Relaxed structures: Fm-3m MgO(100) on Fm-3m NaF(100)

5 cells of MgO(100) on 4 of NaF(100), with [031] along [011]; the film is strained by −2.8% and −2.8% in the plane and +1.8% along its normal. The learned potential PET-MAD placed the film on the substrate, for up to three pairs of terminations. DFT then relaxed up to 6 Å on each side of the interface, with the rest of the substrate held and the rest of the film rigid, and the same atoms of each slab alone.

The interface (32 F, 45 Mg, 32 Na and 45 O atoms), relaxed in r2SCAN+rVV10:
154
Lattice="6.4288 0 0 0 6.4288 0 0 0 50.4" pbc="T T F"
Na 1.608 1.605 7.332
Na 4.822 1.605 7.332
F 0.002 3.213 7.296
F 3.216 3.213 7.296
Na 1.608 4.819 7.332
Na 4.822 4.819 7.332
F 0.002 6.427 7.296
F 3.216 6.427 7.296
Na 0.006 0.003 9.606
Na 3.22 0.003 9.606
F 1.615 1.611 9.612
F 4.829 1.611 9.612
Na 0.006 3.217 9.606
Na 3.22 3.217 9.606
F 1.615 4.825 9.612
F 4.829 4.825 9.612
F 0 0 11.9
F 3.214 0 11.9
Na 1.607 1.607 11.9
Na 4.822 1.607 11.9
F 0 3.214 11.9
F 3.214 3.214 11.9
Na 1.607 4.822 11.9
Na 4.822 4.822 11.9
Na 0 0 14.173
Na 3.214 0 14.173
F 1.607 1.607 14.173
F 4.822 1.607 14.173
Na 0 3.214 14.173
Na 3.214 3.214 14.173
F 1.607 4.822 14.173
F 4.822 4.822 14.173
F 0 0 16.446
F 3.214 0 16.446
Na 1.607 1.607 16.446
Na 4.822 1.607 16.446
F 0 3.214 16.446
F 3.214 3.214 16.446
Na 1.607 4.822 16.446
Na 4.822 4.822 16.446
Na 0.006 0.009 18.735
Na 3.222 0.008 18.735
F 1.615 1.611 18.732
F 4.827 1.613 18.732
Na 0.007 3.214 18.736
Na 3.219 3.215 18.735
F 1.614 4.827 18.732
F 4.828 4.825 18.732
F 0.01 0.035 21.025
F 3.235 0.03 21.03
Na 1.632 1.609 21.041
Na 4.824 1.625 21.041
F 0.015 3.198 21.026
F 3.222 3.203 21.031
Na 1.628 4.831 21.009
Na 4.824 4.828 21.01
F 1.62 4.791 23.219
F 4.836 4.877 23.221
Na 6.406 3.252 23.298
Na 0.059 6.427 23.291
Na 3.301 0.004 23.374
Na 3.164 3.232 23.381
F 1.667 1.514 23.476
F 4.814 1.731 23.497
O 3.906 0.314 26.005
Mg 1.971 1.006 25.98
Mg 4.591 2.235 25.964
O 2.659 2.93 25.996
O 0.067 1.622 26.078
O 5.229 4.176 26.089
Mg 3.286 4.836 26.138
O 1.342 5.497 26.095
Mg 0.729 3.567 26.169
Mg 5.84 6.106 26.175
Mg 3.912 0.349 28.219
O 1.998 0.99 28.222
Mg 0.068 1.623 28.217
O 4.569 2.256 28.222
Mg 2.657 2.897 28.22
O 0.727 3.553 28.235
Mg 5.21 4.173 28.228
O 3.285 4.836 28.225
Mg 1.359 5.498 28.229
O 5.842 6.119 28.236
O 3.925 0.335 30.367
Mg 1.998 0.983 30.366
O 0.07 1.623 30.364
Mg 4.571 2.262 30.367
O 2.644 2.91 30.367
Mg 0.716 3.551 30.365
O 5.214 4.192 30.362
Mg 3.285 4.837 30.366
O 1.355 5.482 30.362
Mg 5.853 6.123 30.365
Mg 3.928 0.337 32.502
O 1.999 0.98 32.502
Mg 0.071 1.623 32.502
O 4.571 2.266 32.502
Mg 2.642 2.909 32.502
O 0.713 3.552 32.502
Mg 5.214 4.194 32.502
O 3.285 4.837 32.502
Mg 1.356 5.48 32.502
O 5.856 6.123 32.502
O 3.928 0.337 34.633
Mg 1.999 0.98 34.633
O 0.071 1.623 34.633
Mg 4.571 2.266 34.633
O 2.642 2.909 34.633
Mg 0.713 3.552 34.633
O 5.214 4.194 34.633
Mg 3.285 4.837 34.633
O 1.356 5.48 34.633
Mg 5.856 6.123 34.633
Mg 3.928 0.337 36.764
O 1.999 0.98 36.764
Mg 0.071 1.623 36.764
O 4.571 2.266 36.764
Mg 2.642 2.909 36.764
O 0.713 3.552 36.764
Mg 5.214 4.194 36.764
O 3.285 4.837 36.764
Mg 1.356 5.48 36.764
O 5.856 6.123 36.764
O 3.926 0.337 38.879
Mg 1.997 0.979 38.899
O 0.069 1.622 38.879
Mg 4.569 2.265 38.899
O 2.64 2.908 38.879
Mg 0.712 3.551 38.899
O 5.212 4.194 38.879
Mg 3.283 4.836 38.899
O 1.355 5.48 38.879
Mg 5.855 6.122 38.899
Mg 3.925 0.336 41.026
O 1.996 0.979 41.006
Mg 0.067 1.621 41.026
O 4.567 2.264 41.006
Mg 2.639 2.907 41.026
O 0.71 3.55 41.006
Mg 5.21 4.193 41.026
O 3.282 4.836 41.006
Mg 1.353 5.479 41.026
O 5.853 6.122 41.006
Mg 1.995 0.978 43.15
Mg 4.567 2.264 43.15
Mg 0.71 3.55 43.15
Mg 3.281 4.835 43.15
Mg 5.853 6.121 43.15
O 3.924 0.335 43.16
O 0.067 1.621 43.16
O 2.638 2.907 43.16
O 5.21 4.193 43.16
O 1.353 5.478 43.16

The strained slab of Fm-3m MgO(100) alone (45 Mg and 45 O atoms), relaxed in r2SCAN+rVV10:
90
Lattice="6.4288 0 0 0 6.4288 0 0 0 30.24" pbc="T T F"
O 3.934 0.342 6.551
Mg 2.005 0.985 6.588
O 0.077 1.627 6.551
Mg 4.577 2.27 6.588
O 2.648 2.913 6.551
Mg 0.72 3.556 6.588
O 5.22 4.199 6.551
Mg 3.291 4.842 6.588
O 1.362 5.485 6.551
Mg 5.862 6.128 6.588
Mg 3.934 0.342 8.708
O 2.005 0.985 8.714
Mg 0.077 1.627 8.708
O 4.577 2.27 8.714
Mg 2.648 2.913 8.708
O 0.72 3.556 8.714
Mg 5.22 4.199 8.708
O 3.291 4.842 8.714
Mg 1.363 5.485 8.708
O 5.863 6.128 8.714
O 3.934 0.342 10.851
Mg 2.006 0.985 10.851
O 0.077 1.628 10.851
Mg 4.577 2.271 10.851
O 2.648 2.913 10.851
Mg 0.72 3.556 10.851
O 5.22 4.199 10.851
Mg 3.291 4.842 10.851
O 1.363 5.485 10.851
Mg 5.863 6.128 10.851
Mg 3.934 0.342 12.989
O 2.006 0.985 12.989
Mg 0.077 1.628 12.989
O 4.577 2.271 12.989
Mg 2.649 2.913 12.989
O 0.72 3.556 12.989
Mg 5.22 4.199 12.989
O 3.292 4.842 12.989
Mg 1.363 5.485 12.989
O 5.863 6.128 12.989
O 3.934 0.342 15.12
Mg 2.006 0.985 15.12
O 0.077 1.628 15.12
Mg 4.577 2.271 15.12
O 2.649 2.913 15.12
Mg 0.72 3.556 15.12
O 5.22 4.199 15.12
Mg 3.292 4.842 15.12
O 1.363 5.485 15.12
Mg 5.863 6.128 15.12
Mg 3.934 0.342 17.251
O 2.006 0.985 17.251
Mg 0.077 1.628 17.251
O 4.577 2.271 17.251
Mg 2.649 2.913 17.251
O 0.72 3.556 17.251
Mg 5.22 4.199 17.251
O 3.292 4.842 17.251
Mg 1.363 5.485 17.251
O 5.863 6.128 17.251
O 3.933 0.341 19.365
Mg 2.004 0.984 19.386
O 0.075 1.627 19.365
Mg 4.575 2.269 19.386
O 2.647 2.913 19.365
Mg 0.718 3.555 19.386
O 5.218 4.199 19.365
Mg 3.29 4.841 19.386
O 1.361 5.484 19.365
Mg 5.861 6.127 19.386
Mg 3.931 0.34 21.512
O 2.002 0.984 21.493
Mg 0.074 1.626 21.512
O 4.574 2.269 21.493
Mg 2.645 2.912 21.512
O 0.717 3.555 21.493
Mg 5.217 4.197 21.512
O 3.288 4.841 21.493
Mg 1.36 5.483 21.512
O 5.86 6.127 21.493
O 3.931 0.34 23.647
Mg 2.002 0.983 23.636
O 0.073 1.626 23.647
Mg 4.573 2.268 23.636
O 2.645 2.912 23.647
Mg 0.716 3.554 23.636
O 5.216 4.197 23.647
Mg 3.288 4.84 23.636
O 1.359 5.483 23.647
Mg 5.859 6.126 23.636
